Relaxed structures: F-43m ZnSe(100) on I41/amd BaCu2O2(001)

2 cells of ZnSe(100) on 1 of BaCu2O2(001), with [001] along [100]; the film is strained by +0.9% and +0.9% in the plane and −0.9% along its normal. The learned potential PET-MAD placed the film on the substrate, for up to three pairs of terminations. DFT then relaxed up to 6 Å on each side of the interface, with the rest of the substrate held and the rest of the film rigid, and the same atoms of each slab alone.

The interface (8 Ba, 16 Cu, 16 O, 14 Se and 14 Zn atoms), relaxed in r2SCAN+rVV10:
68
Lattice="5.6927 0 0 0 5.6927 0 0 0 51.2" pbc="T T F"
Ba 2.846 5.625 6.841
O 5.657 0.018 6.877
Cu 5.679 1.822 6.906
O 2.84 2.892 7.257
Cu 1.48 2.893 8.45
Cu 4.196 2.895 8.456
Ba 5.687 0.007 9.481
O 5.687 2.953 9.518
O 2.843 0.006 9.559
Cu 2.845 1.444 10.717
Cu 2.845 4.246 10.705
O 2.846 2.846 11.917
Ba 0 2.846 12.021
O 0 0 12.124
Cu 1.423 0 13.274
Cu 4.269 0 13.274
O 2.846 0 14.424
Ba 2.846 2.846 14.528
O 0 2.846 14.631
Cu 0 1.423 15.781
Cu 0 4.269 15.781
O 0 0 16.931
Ba 2.846 0 17.034
O 2.846 2.846 17.138
Cu 1.423 2.846 18.288
Cu 4.269 2.846 18.288
O 0 2.846 19.438
Ba 0 0 19.541
O 2.846 0 19.645
Cu 2.841 1.426 20.786
Cu 2.842 4.271 20.79
O 2.841 2.848 21.936
Ba 5.661 2.843 22.066
O 0.076 5.684 22.112
Cu 1.528 5.684 23.205
Cu 4.371 5.684 23.275
O 2.932 0.056 24.337
Ba 2.749 2.826 24.553
O 0.017 2.941 24.748
Cu 0.24 4.774 25.266
Zn 5.421 2.065 26.409
Se 0.924 0.217 27.245
Se 3.665 3.241 27.535
Zn 2.362 1.695 28.82
Zn 5.179 4.649 28.811
Se 3.714 0.275 30.246
Se 0.868 3.119 30.18
Zn 5.144 1.723 31.602
Zn 2.278 4.522 31.602
Se 0.869 0.28 32.999
Se 3.716 3.126 32.999
Zn 2.293 1.703 34.398
Zn 5.139 4.55 34.398
Se 3.716 0.28 35.797
Se 0.869 3.126 35.797
Zn 5.139 1.703 37.195
Zn 2.293 4.55 37.195
Se 0.869 0.28 38.594
Se 3.716 3.126 38.594
Zn 2.293 1.703 39.993
Zn 5.139 4.55 39.993
Se 3.706 0.285 41.393
Se 0.875 3.117 41.391
Zn 5.135 1.703 42.807
Zn 2.289 4.548 42.807
Se 0.706 0.119 44.256
Se 3.876 3.288 44.258
Zn 2.284 1.71 44.366

The strained slab of F-43m ZnSe(100) alone (14 Se and 14 Zn atoms), relaxed in r2SCAN+rVV10:
28
Lattice="5.6927 0 0 0 5.6927 0 0 0 30.24" pbc="T T F"
Zn 5.139 1.712 6.554
Se 1.031 0.126 6.664
Se 3.556 3.298 6.665
Zn 2.296 1.71 8.11
Zn 5.142 4.555 8.113
Se 3.728 0.297 9.53
Se 0.862 3.121 9.53
Zn 5.142 1.708 10.933
Zn 2.296 4.555 10.914
Se 0.87 0.283 12.319
Se 3.716 3.129 12.319
Zn 2.293 1.706 13.717
Zn 5.139 4.553 13.717
Se 3.716 0.283 15.116
Se 0.87 3.129 15.116
Zn 5.139 1.706 16.515
Zn 2.293 4.553 16.515
Se 0.87 0.283 17.913
Se 3.716 3.129 17.913
Zn 2.293 1.706 19.312
Zn 5.139 4.553 19.312
Se 3.706 0.288 20.713
Se 0.875 3.12 20.71
Zn 5.135 1.706 22.127
Zn 2.289 4.551 22.126
Se 0.706 0.122 23.575
Se 3.876 3.291 23.578
Zn 2.284 1.713 23.686

The interface (8 Ba, 16 Cu, 16 O, 14 Se and 14 Zn atoms), relaxed in r2SCAN+rVV10:
68
Lattice="5.6927 0 0 0 5.6927 0 0 0 53.76" pbc="T T F"
O 5.657 0.018 7.104
Cu 5.679 1.822 7.133
Ba 2.846 5.625 7.068
O 2.84 2.892 7.484
Cu 1.48 2.893 8.677
Cu 4.196 2.895 8.683
Ba 5.687 0.007 9.708
O 5.687 2.953 9.745
O 2.843 0.006 9.786
Cu 2.845 1.444 10.944
Cu 2.845 4.246 10.932
O 2.846 2.846 12.144
Ba 0 2.846 12.248
O 0 0 12.351
Cu 1.423 0 13.501
Cu 4.269 0 13.501
O 2.846 0 14.651
Ba 2.846 2.846 14.755
O 0 2.846 14.858
Cu 0 1.423 16.008
Cu 0 4.269 16.008
O 0 0 17.158
Ba 2.846 0 17.261
O 2.846 2.846 17.365
Cu 1.423 2.846 18.515
Cu 4.269 2.846 18.515
O 0 2.846 19.665
Ba 0 0 19.768
O 2.846 0 19.872
Cu 2.807 1.41 21.059
Cu 2.806 4.289 21.063
O 2.77 2.849 22.212
O 5.604 0.054 22.322
Ba 5.61 2.844 22.277
Cu 4.137 0.006 23.405
Cu 1.358 5.691 23.43
O 2.757 5.687 24.578
Ba 2.72 2.818 24.847
O 0.026 3.237 24.784
Cu 5.574 4.872 25.495
Se 5.361 1.196 26.534
Zn 4.726 5.029 27.883
Zn 0.961 1.574 28.432
Se 2.788 0.423 29.407
Se 5.556 3.437 29.538
Zn 4.041 1.973 30.85
Zn 1.31 4.858 30.92
Se 5.521 0.582 32.269
Se 2.687 3.396 32.296
Zn 1.26 1.985 33.677
Zn 4.106 4.832 33.677
Se 2.683 0.562 35.076
Se 5.529 3.409 35.076
Zn 4.106 1.985 36.474
Zn 1.26 4.832 36.474
Se 5.529 0.562 37.873
Se 2.683 3.409 37.873
Zn 1.26 1.985 39.272
Zn 4.106 4.832 39.272
Se 2.683 0.562 40.67
Se 5.529 3.409 40.67
Zn 4.119 2.002 42.062
Zn 1.243 4.818 42.063
Se 5.528 0.565 43.48
Se 2.683 3.41 43.48
Zn 1.613 1.637 44.782
Zn 3.752 5.19 44.781
Se 2.672 0.555 46.499

The strained slab of F-43m ZnSe(100) alone (14 Se and 14 Zn atoms), relaxed in r2SCAN+rVV10:
28
Lattice="5.6927 0 0 0 5.6927 0 0 0 33.6" pbc="T T F"
Se 5.4 0.628 6.776
Zn 0.773 1.694 8.499
Zn 4.333 5.254 8.497
Se 2.552 0.625 9.801
Se 5.395 3.472 9.799
Zn 3.954 2.067 11.217
Zn 1.149 4.871 11.213
Se 5.398 0.623 12.593
Se 2.55 3.47 12.622
Zn 1.127 2.046 14.001
Zn 3.974 4.893 14.001
Se 2.55 0.623 15.4
Se 5.397 3.469 15.4
Zn 3.974 2.046 16.799
Zn 1.127 4.893 16.799
Se 5.397 0.623 18.197
Se 2.55 3.469 18.197
Zn 1.127 2.046 19.596
Zn 3.974 4.893 19.596
Se 2.55 0.623 20.995
Se 5.397 3.469 20.995
Zn 3.987 2.063 22.386
Zn 1.111 4.879 22.387
Se 5.396 0.626 23.804
Se 2.55 3.471 23.804
Zn 1.481 1.698 25.106
Zn 3.62 5.251 25.105
Se 2.539 0.616 26.823
